Relaxed crystal structures

NaHSe (P21/m), relaxed in r2SCAN+rVV10:
{"group": "P2_1/m", "cell": {"a": 4.067, "b": 4.595, "c": 6.151, "beta": 100.79}, "sites": [["Na", "2e", 0.2517, 0.25, 0.7599], ["Se", "2e", 0.2338, 0.25, 0.2435], ["H", "2e", 0.5527, 0.25, 0.403]]}

NaHSe (R-3m), relaxed in r2SCAN+rVV10:
{"group": "R-3m", "cell": {"a": 4.607, "c": 18.399}, "sites": [["Na", "3a", 0, 0, 0], ["Na", "3b", 0, 0, 0.5], ["Se", "6c", 0, 0, 0.2462], ["H", "6c", 0, 0, 0.3263]]}

Na3H3Se2S (P3m1), relaxed in r2SCAN+rVV10:
{"group": "P3m1", "cell": {"a": 4.53, "c": 9.152}, "sites": [["Na", "1a", 0, 0, 0], ["Na", "1c", "2/3", "1/3", 0.3422], ["Na", "1b", "1/3", "2/3", 0.6572], ["Se", "1b", "1/3", "2/3", 0.161], ["H", "1b", "1/3", "2/3", 0.3216], ["S", "1a", 0, 0, 0.4958], ["H", "1a", 0, 0, 0.6432], ["Se", "1c", "2/3", "1/3", 0.8206], ["H", "1c", "2/3", "1/3", 0.9815]]}

Na3H3Se2S (P3m1), relaxed in r2SCAN:
{"group": "P3m1", "cell": {"a": 4.567, "c": 9.237}, "sites": [["Na", "1a", 0, 0, 0], ["Na", "1c", "2/3", "1/3", 0.3418], ["Na", "1b", "1/3", "2/3", 0.657], ["Se", "1b", "1/3", "2/3", 0.1594], ["H", "1b", "1/3", "2/3", 0.3184], ["S", "1a", 0, 0, 0.4943], ["H", "1a", 0, 0, 0.6402], ["Se", "1c", "2/3", "1/3", 0.819], ["H", "1c", "2/3", "1/3", 0.9782]]}

Na3H3TeSe2 (P3m1), relaxed in r2SCAN+rVV10:
{"group": "P3m1", "cell": {"a": 4.722, "c": 9.462}, "sites": [["Na", "1a", 0, 0, 0], ["Na", "1c", "2/3", "1/3", 0.3255], ["Na", "1b", "1/3", "2/3", 0.6928], ["Se", "1b", "1/3", "2/3", 0.158], ["H", "1b", "1/3", "2/3", 0.3139], ["Te", "1a", 0, 0, 0.5171], ["H", "1a", 0, 0, 0.3407], ["Se", "1c", "2/3", "1/3", 0.8366], ["H", "1c", "2/3", "1/3", 0.9923]]}

Na3H3Se2S (P21/m), relaxed in r2SCAN+rVV10:
{"group": "P2_1/m", "cell": {"a": 7.827, "b": 4.552, "c": 9.127, "beta": 90.33}, "sites": [["Na", "2e", 0.2437, 0.25, 0.0042], ["Na", "2e", 0.5737, 0.25, 0.3453], ["Na", "2e", 0.9067, 0.25, 0.6601], ["S", "2e", 0.2491, 0.25, 0.4978], ["H", "2e", 0.2517, 0.25, 0.6456], ["Se", "2e", 0.5807, 0.25, 0.8231], ["H", "2e", 0.5873, 0.25, 0.9843], ["Se", "2e", 0.9146, 0.25, 0.1631], ["H", "2e", 0.9205, 0.25, 0.3242]]}

Na3H3Se2S (Cm), relaxed in r2SCAN+rVV10:
{"group": "Cm", "cell": {"a": 7.863, "b": 13.578, "c": 4.021, "beta": 130.58}, "sites": [["Na", "2a", 0, 0, 0], ["Na", "4b", -0.0172, 0.3418, -0.0041], ["S", "2a", 0.483, 0, 0.48], ["H", "2a", 0.6442, 0, 0.9198], ["Se", "4b", 0.4755, 0.333, 0.4623], ["H", "4b", 0.6294, 0.3276, 0.9436]]}
